Relaxed structures from a DFT study of these cases:
- a 2-atom W cluster on TiN(111), with a full layer of O in the places of the next N, and H on one O in three
- a single W adatom on TiN(111), with a full layer of O in the places of the next N, and H on one O in three
- a 3-atom W cluster on TiN(111), with a full layer of O in the places of the next N, and H on one O in three
- a 4-atom W cluster on TiN(111), with a full layer of O in the places of the next N, and H on one O in three
- a 5-atom W cluster on TiN(111), with a full layer of O in the places of the next N, and H on one O in three
- a 6-atom W cluster on TiN(111), with a full layer of O in the places of the next N, and H on one O in three

They can include metastable forms and reference structures, such as a clean host or a free molecule. Learned potentials proposed many of the starting structures, and made any amorphous part.

A slab (H4N36O24Ti48W5), relaxed in PBEsol with the first 48 atoms held:
117
Lattice="10.3475 0 0 -5.1737 8.9612 0 0 0 28.8" pbc="T T F"
O 4.307 1.491 2
O 9.481 1.491 2
O 1.72 2.984 2
O 6.894 2.984 2
O -0.866 4.478 2
O 4.307 4.478 2
O 1.72 5.971 2
O 6.894 5.971 2
O -0.866 7.465 2
O 4.307 7.465 2
O -3.454 8.958 2
O 1.72 8.958 2
Ti 0.858 1.491 2.95
Ti 6.032 1.491 2.95
Ti 3.445 2.984 2.95
Ti 8.619 2.984 2.95
Ti 0.858 4.478 2.95
Ti 6.032 4.478 2.95
Ti -1.729 5.971 2.95
Ti 3.445 5.971 2.95
Ti 0.858 7.465 2.95
Ti 6.031 7.465 2.95
Ti -1.729 8.958 2.95
Ti 3.445 8.958 2.95
N 2.583 1.491 4.17
N 7.756 1.491 4.17
N -0.004 2.984 4.17
N 5.17 2.984 4.17
N 2.583 4.478 4.17
N 7.756 4.478 4.17
N -0.004 5.971 4.17
N 5.17 5.971 4.17
N -2.591 7.465 4.17
N 2.583 7.465 4.17
N -0.004 8.958 4.17
N 5.17 8.958 4.17
Ti 4.307 1.491 5.389
Ti 9.481 1.491 5.389
Ti 1.72 2.984 5.389
Ti 6.894 2.984 5.389
Ti -0.866 4.478 5.389
Ti 4.307 4.478 5.389
Ti 1.72 5.971 5.389
Ti 6.894 5.971 5.389
Ti -0.866 7.465 5.389
Ti 4.307 7.465 5.389
Ti -3.454 8.958 5.389
Ti 1.72 8.958 5.389
N 0.861 1.495 6.598
N 6.029 1.501 6.612
N 3.458 2.987 6.605
N 8.616 2.983 6.61
N 0.859 4.478 6.605
N 6.025 4.467 6.607
N -1.729 5.965 6.6
N 3.44 5.974 6.607
N 0.856 7.468 6.605
N 6.032 7.462 6.596
N -1.723 8.957 6.606
N 3.438 8.959 6.603
Ti 5.181 0.011 7.845
Ti 10.337 -0.001 7.803
Ti 2.59 1.502 7.8
Ti 7.752 1.483 7.821
Ti -0.005 2.983 7.836
Ti 2.588 4.467 7.839
Ti 7.738 4.474 7.843
Ti -0.005 5.973 7.806
Ti 5.171 5.968 7.805
Ti -2.584 7.457 7.824
Ti 2.576 7.475 7.84
Ti 5.171 2.987 7.887
N 9.468 1.502 9.022
N 1.724 3.008 9.015
N -0.866 4.468 9.037
N -3.429 5.949 9.01
N 1.722 5.983 9.039
N -0.884 7.463 9.038
N 4.29 7.46 9.016
N -3.424 8.955 8.99
N 1.718 8.953 9.048
N 4.316 1.505 9.066
N 6.873 2.986 9.072
N 4.31 4.465 9.066
Ti 0.908 1.495 10.075
Ti 6.032 7.408 10.076
Ti 8.624 0.037 10.159
Ti 3.491 0.051 10.214
Ti 6.061 1.425 10.237
Ti 3.361 2.977 10.234
Ti 8.545 3.005 10.21
Ti 0.896 4.543 10.219
Ti 6.056 4.568 10.237
Ti -1.694 5.896 10.23
Ti 3.469 5.896 10.218
Ti 0.766 7.469 10.211
O -5.046 8.918 11.115
O 2.573 4.48 11.247
O -0.01 5.966 11.226
O -0.01 3.001 11.307
O 7.752 4.485 11.254
O 2.523 7.421 11.341
O -2.591 7.456 11.316
O -0.008 8.952 11.255
O 2.493 1.437 11.433
O 5.158 2.996 11.369
O 5.104 6.16 11.408
O 7.822 1.463 11.498
H -0.188 2.941 12.321
H 5.131 3.005 12.341
H -2.77 7.538 12.289
H 2.474 7.48 12.342
W 4.821 7.94 12.897
W 1.081 0.989 12.993
W 8.606 0.867 13.303
W -0.335 2.248 14.613
W 0.381 0.015 15.028

A slab (H4N36O24Ti48W6), relaxed in r2SCAN+rVV10 with the first 48 atoms held:
118
Lattice="10.3475 0 0 -5.1737 8.9612 0 0 0 28.8" pbc="T T F"
O 4.307 1.491 2
O 9.481 1.491 2
O 1.72 2.984 2
O 6.894 2.984 2
O -0.866 4.478 2
O 4.307 4.478 2
O 1.72 5.971 2
O 6.894 5.971 2
O -0.866 7.465 2
O 4.307 7.465 2
O -3.454 8.958 2
O 1.72 8.958 2
Ti 0.858 1.491 2.95
Ti 6.032 1.491 2.95
Ti 3.445 2.984 2.95
Ti 8.618 2.984 2.95
Ti 0.858 4.478 2.95
Ti 6.032 4.478 2.95
Ti -1.729 5.971 2.95
Ti 3.445 5.971 2.95
Ti 0.858 7.465 2.95
Ti 6.031 7.465 2.95
Ti -1.729 8.958 2.95
Ti 3.445 8.958 2.95
N 2.583 1.491 4.17
N 7.756 1.491 4.17
N -0.004 2.984 4.17
N 5.17 2.984 4.17
N 2.583 4.478 4.17
N 7.756 4.478 4.17
N -0.004 5.971 4.17
N 5.17 5.971 4.17
N -2.591 7.465 4.17
N 2.583 7.465 4.17
N -0.004 8.958 4.17
N 5.17 8.958 4.17
Ti 4.307 1.491 5.389
Ti 9.481 1.491 5.389
Ti 1.72 2.984 5.389
Ti 6.894 2.984 5.389
Ti -0.866 4.478 5.389
Ti 4.307 4.478 5.389
Ti 1.72 5.971 5.389
Ti 6.894 5.971 5.389
Ti -0.866 7.465 5.389
Ti 4.307 7.465 5.389
Ti -3.454 8.958 5.389
Ti 1.72 8.958 5.389
N 0.855 1.489 6.617
N 6.028 1.486 6.618
N 3.44 2.987 6.612
N 8.62 2.981 6.611
N 0.859 4.479 6.62
N 6.029 4.478 6.61
N -1.725 5.976 6.614
N 3.44 5.982 6.621
N -4.313 7.468 6.621
N 0.869 7.463 6.624
N 3.441 8.949 6.62
N -1.724 8.955 6.618
Ti 2.584 1.488 7.823
Ti 7.761 1.486 7.824
Ti 5.16 2.982 7.843
Ti -2.586 4.483 7.833
Ti -0.01 5.977 7.836
Ti 5.166 5.967 7.824
Ti -0.008 2.988 7.857
Ti 2.589 4.494 7.866
Ti -2.585 7.46 7.862
Ti 2.586 7.467 7.907
Ti 0.008 8.942 7.872
Ti 5.155 8.956 7.87
N 6.878 2.963 9.032
N 4.279 4.469 9.044
N -0.853 1.483 9.055
N 4.313 1.505 9.069
N 1.712 2.98 9.066
N -0.848 4.483 9.057
N -3.454 5.989 9.053
N 1.728 5.989 9.098
N -0.87 7.467 9.076
N 4.293 7.468 9.1
N -3.443 8.948 9.07
N 1.733 8.95 9.1
Ti 8.597 2.954 10.131
Ti 5.988 4.505 10.115
Ti 0.913 4.53 10.247
Ti -1.693 5.95 10.196
Ti 3.494 0.075 10.256
Ti 8.644 0.087 10.288
Ti 0.901 1.418 10.26
Ti 6.056 1.426 10.26
Ti 3.361 2.992 10.268
Ti 3.504 5.913 10.277
Ti 0.784 7.457 10.281
Ti 5.958 7.484 10.256
O 7.655 4.411 11.232
O 0.002 0.003 11.291
O 5.168 0.002 11.292
O 2.584 1.493 11.266
O 0.031 2.964 11.334
O 5.138 2.979 11.348
O 2.59 4.477 11.289
O -2.585 7.522 11.355
O 2.593 7.471 11.42
O 7.753 1.637 11.473
O -0.033 5.934 11.495
O 5.316 5.915 11.463
H -0.07 3.053 12.317
H 5.258 3.096 12.324
H -2.496 7.45 12.336
H 2.594 7.461 12.383
W 7.861 3.137 13.044
W 6.689 5.255 13.015
W -0.982 5.38 13.323
W -1.138 3.7 15.04
W -2.497 6.147 15.021
W 6.871 4.005 15.309

A slab (H4N36O24Ti48W6), relaxed in r2SCAN+rVV10 with the first 48 atoms held:
118
Lattice="10.3475 0 0 -5.1737 8.9612 0 0 0 28.8" pbc="T T F"
O 4.307 1.491 2
O 9.481 1.491 2
O 1.72 2.984 2
O 6.894 2.984 2
O -0.866 4.478 2
O 4.307 4.478 2
O 1.72 5.971 2
O 6.894 5.971 2
O -0.866 7.465 2
O 4.307 7.465 2
O -3.454 8.958 2
O 1.72 8.958 2
Ti 0.858 1.491 2.95
Ti 6.032 1.491 2.95
Ti 3.445 2.984 2.95
Ti 8.618 2.984 2.95
Ti 0.858 4.478 2.95
Ti 6.032 4.478 2.95
Ti -1.729 5.971 2.95
Ti 3.445 5.971 2.95
Ti 0.858 7.465 2.95
Ti 6.031 7.465 2.95
Ti -1.729 8.958 2.95
Ti 3.445 8.958 2.95
N 2.583 1.491 4.17
N 7.756 1.491 4.17
N -0.004 2.984 4.17
N 5.17 2.984 4.17
N 2.583 4.478 4.17
N 7.756 4.478 4.17
N -0.004 5.971 4.17
N 5.17 5.971 4.17
N -2.591 7.465 4.17
N 2.583 7.465 4.17
N -0.004 8.958 4.17
N 5.17 8.958 4.17
Ti 4.307 1.491 5.389
Ti 9.481 1.491 5.389
Ti 1.72 2.984 5.389
Ti 6.894 2.984 5.389
Ti -0.866 4.478 5.389
Ti 4.307 4.478 5.389
Ti 1.72 5.971 5.389
Ti 6.894 5.971 5.389
Ti -0.866 7.465 5.389
Ti 4.307 7.465 5.389
Ti -3.454 8.958 5.389
Ti 1.72 8.958 5.389
N 0.861 1.487 6.612
N 6.029 1.495 6.617
N -1.723 2.983 6.617
N 3.45 2.986 6.618
N 0.855 4.473 6.618
N 6.034 4.481 6.612
N -1.731 5.975 6.613
N 3.441 5.977 6.617
N 0.851 7.465 6.613
N 6.036 7.465 6.612
N -1.73 8.955 6.613
N 3.442 8.952 6.618
Ti 5.167 0.003 7.84
Ti 2.59 1.491 7.839
Ti 7.757 1.488 7.833
Ti -2.584 4.478 7.839
Ti 2.583 4.479 7.833
Ti -0.007 5.966 7.839
Ti 5.166 5.977 7.836
Ti 2.551 7.465 7.849
Ti 5.167 8.952 7.837
Ti 0.008 2.963 7.851
Ti 5.182 3.007 7.851
Ti -2.592 7.466 7.858
N 6.893 5.971 9.033
N -0.864 7.465 9.037
N -3.454 8.96 9.034
N 4.308 1.493 9.078
N 9.466 1.522 9.062
N 6.87 2.949 9.061
N 1.697 3.019 9.061
N 4.292 4.447 9.062
N -0.865 4.475 9.076
N 1.758 5.978 9.066
N 4.308 7.465 9.08
N 1.757 8.952 9.065
Ti 3.447 0 10.243
Ti 0.872 1.469 10.18
Ti 6.045 4.499 10.179
Ti -1.724 5.967 10.238
Ti 0.833 7.465 10.196
Ti 8.697 0.077 10.268
Ti 6.059 1.376 10.269
Ti 3.333 2.962 10.26
Ti 8.506 3.01 10.26
Ti 0.885 4.593 10.269
Ti 3.525 5.894 10.269
Ti -4.302 7.466 10.257
O 7.755 1.489 11.269
O 2.582 4.481 11.271
O -0.007 0.052 11.381
O 2.536 1.53 11.387
O -0.018 3.004 11.365
O 5.156 2.965 11.365
O 7.712 4.438 11.39
O 5.165 5.92 11.381
O 0.035 5.997 11.401
O 2.612 7.468 11.376
O 0.034 8.93 11.4
H -0.011 2.972 12.328
H 5.171 2.994 12.328
H 2.637 7.479 12.341
W -3.366 6.111 12.465
W -1.074 7.464 12.475
W -3.362 8.816 12.479
W -4.169 7.46 14.533
W -1.975 6.283 14.603
W -1.935 8.666 14.585
O 4.351 7.479 15.154
H 3.843 6.794 15.593

A slab (H4N36O24Ti48W6), relaxed in RPBE with the first 48 atoms held:
118
Lattice="10.3475 0 0 -5.1737 8.9612 0 0 0 28.8" pbc="T T F"
O 4.307 1.491 2
O 9.481 1.491 2
O 1.72 2.984 2
O 6.894 2.984 2
O -0.866 4.478 2
O 4.307 4.478 2
O 1.72 5.971 2
O 6.894 5.971 2
O -0.866 7.465 2
O 4.307 7.465 2
O -3.454 8.958 2
O 1.72 8.958 2
Ti 0.858 1.491 2.95
Ti 6.032 1.491 2.95
Ti 3.445 2.984 2.95
Ti 8.619 2.984 2.95
Ti 0.858 4.478 2.95
Ti 6.032 4.478 2.95
Ti -1.729 5.971 2.95
Ti 3.445 5.971 2.95
Ti 0.858 7.465 2.95
Ti 6.031 7.465 2.95
Ti -1.729 8.958 2.95
Ti 3.445 8.958 2.95
N 2.583 1.491 4.17
N 7.756 1.491 4.17
N -0.004 2.984 4.17
N 5.17 2.984 4.17
N 2.583 4.478 4.17
N 7.756 4.478 4.17
N -0.004 5.971 4.17
N 5.17 5.971 4.17
N -2.591 7.465 4.17
N 2.583 7.465 4.17
N -0.004 8.958 4.17
N 5.17 8.958 4.17
Ti 4.307 1.491 5.389
Ti 9.481 1.491 5.389
Ti 1.72 2.984 5.389
Ti 6.894 2.984 5.389
Ti -0.866 4.478 5.389
Ti 4.307 4.478 5.389
Ti 1.72 5.971 5.389
Ti 6.894 5.971 5.389
Ti -0.866 7.465 5.389
Ti 4.307 7.465 5.389
Ti -3.454 8.958 5.389
Ti 1.72 8.958 5.389
N 0.855 1.49 6.65
N 3.441 2.987 6.645
N 8.619 2.982 6.645
N 6.03 4.479 6.644
N -1.724 5.975 6.648
N 6.029 1.486 6.651
N 0.859 4.479 6.652
N 3.441 5.981 6.653
N 0.868 7.462 6.656
N 6.034 7.468 6.653
N -1.725 8.956 6.65
N 3.441 8.951 6.652
Ti 2.584 1.489 7.877
Ti 7.76 1.487 7.879
Ti -0.007 2.99 7.909
Ti 5.164 2.981 7.896
Ti -2.587 4.482 7.892
Ti 2.588 4.493 7.916
Ti -0.007 5.976 7.891
Ti 5.166 5.97 7.88
Ti -2.588 7.46 7.914
Ti 0.006 8.943 7.921
Ti 5.156 8.957 7.92
Ti 2.586 7.466 7.957
N -0.857 1.487 9.13
N 4.314 1.505 9.141
N 1.71 2.983 9.139
N 6.878 2.967 9.11
N -0.851 4.479 9.133
N 4.285 4.472 9.121
N -3.451 5.987 9.13
N -0.868 7.466 9.148
N -3.444 8.947 9.143
N 1.73 5.987 9.172
N 4.294 7.47 9.174
N 1.73 8.948 9.173
Ti 8.586 2.954 10.236
Ti 5.997 4.509 10.222
Ti 3.496 0.074 10.345
Ti 0.9 1.416 10.347
Ti 6.055 1.429 10.347
Ti 0.906 4.532 10.34
Ti -1.684 5.95 10.293
Ti 5.96 7.479 10.348
Ti 8.65 0.079 10.377
Ti 3.357 2.993 10.358
Ti 3.494 5.914 10.367
Ti 0.787 7.459 10.375
O 0.002 0.002 11.412
O 5.169 0.003 11.413
O 2.584 1.494 11.387
O 7.661 4.418 11.386
O 2.589 4.478 11.412
O 0.034 2.964 11.466
O 5.131 2.972 11.475
O -2.581 7.522 11.48
O 7.753 1.631 11.611
O -0.047 5.931 11.64
O 5.313 5.916 11.603
O 2.592 7.47 11.554
H -0.045 3.05 12.455
H 5.256 3.078 12.457
H -2.505 7.441 12.467
H 2.593 7.465 12.523
W 7.868 3.121 13.233
W 6.66 5.237 13.215
W -0.978 5.397 13.539
W -2.54 6.14 15.248
W -1.135 3.683 15.259
W 6.843 3.961 15.532

A slab (H4N36O24Ti48W6), relaxed in PBEsol with the first 48 atoms held:
118
Lattice="10.3475 0 0 -5.1737 8.9612 0 0 0 28.8" pbc="T T F"
O 4.307 1.491 2
O 9.481 1.491 2
O 1.72 2.984 2
O 6.894 2.984 2
O -0.866 4.478 2
O 4.307 4.478 2
O 1.72 5.971 2
O 6.894 5.971 2
O -0.866 7.465 2
O 4.307 7.465 2
O -3.454 8.958 2
O 1.72 8.958 2
Ti 0.858 1.491 2.95
Ti 6.032 1.491 2.95
Ti 3.445 2.984 2.95
Ti 8.619 2.984 2.95
Ti 0.858 4.478 2.95
Ti 6.032 4.478 2.95
Ti -1.729 5.971 2.95
Ti 3.445 5.971 2.95
Ti 0.858 7.465 2.95
Ti 6.031 7.465 2.95
Ti -1.729 8.958 2.95
Ti 3.445 8.958 2.95
N 2.583 1.491 4.17
N 7.756 1.491 4.17
N -0.004 2.984 4.17
N 5.17 2.984 4.17
N 2.583 4.478 4.17
N 7.756 4.478 4.17
N -0.004 5.971 4.17
N 5.17 5.971 4.17
N -2.591 7.465 4.17
N 2.583 7.465 4.17
N -0.004 8.958 4.17
N 5.17 8.958 4.17
Ti 4.307 1.491 5.389
Ti 9.481 1.491 5.389
Ti 1.72 2.984 5.389
Ti 6.894 2.984 5.389
Ti -0.866 4.478 5.389
Ti 4.307 4.478 5.389
Ti 1.72 5.971 5.389
Ti 6.894 5.971 5.389
Ti -0.866 7.465 5.389
Ti 4.307 7.465 5.389
Ti -3.454 8.958 5.389
Ti 1.72 8.958 5.389
N 0.856 1.49 6.605
N 6.029 1.486 6.605
N 3.439 2.986 6.598
N 8.62 2.982 6.598
N 0.858 4.479 6.607
N 6.029 4.479 6.597
N -1.724 5.976 6.603
N 3.44 5.983 6.607
N -4.312 7.469 6.608
N 0.869 7.463 6.611
N 3.441 8.949 6.606
N -1.725 8.955 6.606
Ti 2.585 1.489 7.808
Ti 7.761 1.484 7.806
Ti -0.006 2.987 7.835
Ti 5.158 2.981 7.819
Ti -2.585 4.484 7.81
Ti 2.588 4.493 7.837
Ti -0.006 5.977 7.82
Ti 5.166 5.972 7.807
Ti -2.583 7.461 7.843
Ti 0.006 8.943 7.842
Ti 5.156 8.957 7.841
Ti 2.587 7.468 7.882
N -0.851 1.484 9.021
N 4.314 1.504 9.035
N 1.713 2.983 9.033
N 6.879 2.966 8.996
N -0.85 4.483 9.026
N 4.277 4.468 9.008
N -3.452 5.988 9.02
N -0.871 7.468 9.045
N -3.444 8.948 9.038
N 1.732 5.988 9.064
N 4.294 7.472 9.067
N 1.73 8.949 9.065
Ti 8.603 2.956 10.093
Ti 5.986 4.501 10.072
Ti 3.496 0.074 10.218
Ti 8.652 0.083 10.239
Ti 0.899 1.419 10.22
Ti 6.05 1.43 10.21
Ti 3.363 2.992 10.229
Ti 0.915 4.525 10.203
Ti 3.496 5.911 10.227
Ti -1.699 5.951 10.163
Ti 0.785 7.465 10.234
Ti 5.963 7.486 10.213
O 0.001 0.002 11.249
O 5.172 0.005 11.248
O 2.584 1.494 11.222
O 7.643 4.402 11.184
O 2.59 4.479 11.246
O 0.035 2.965 11.294
O 5.139 2.976 11.3
O -2.586 7.526 11.313
O 7.753 1.631 11.429
O 5.31 5.914 11.419
O 2.596 7.472 11.366
O -0.017 5.947 11.454
H -0.119 3.087 12.288
H 5.333 3.129 12.281
H -2.499 7.381 12.307
H 2.601 7.468 12.338
W 6.68 5.243 12.94
W 7.864 3.133 12.968
W -0.982 5.388 13.234
W -2.503 6.146 14.935
W -1.137 3.707 14.957
W 6.875 4.004 15.242
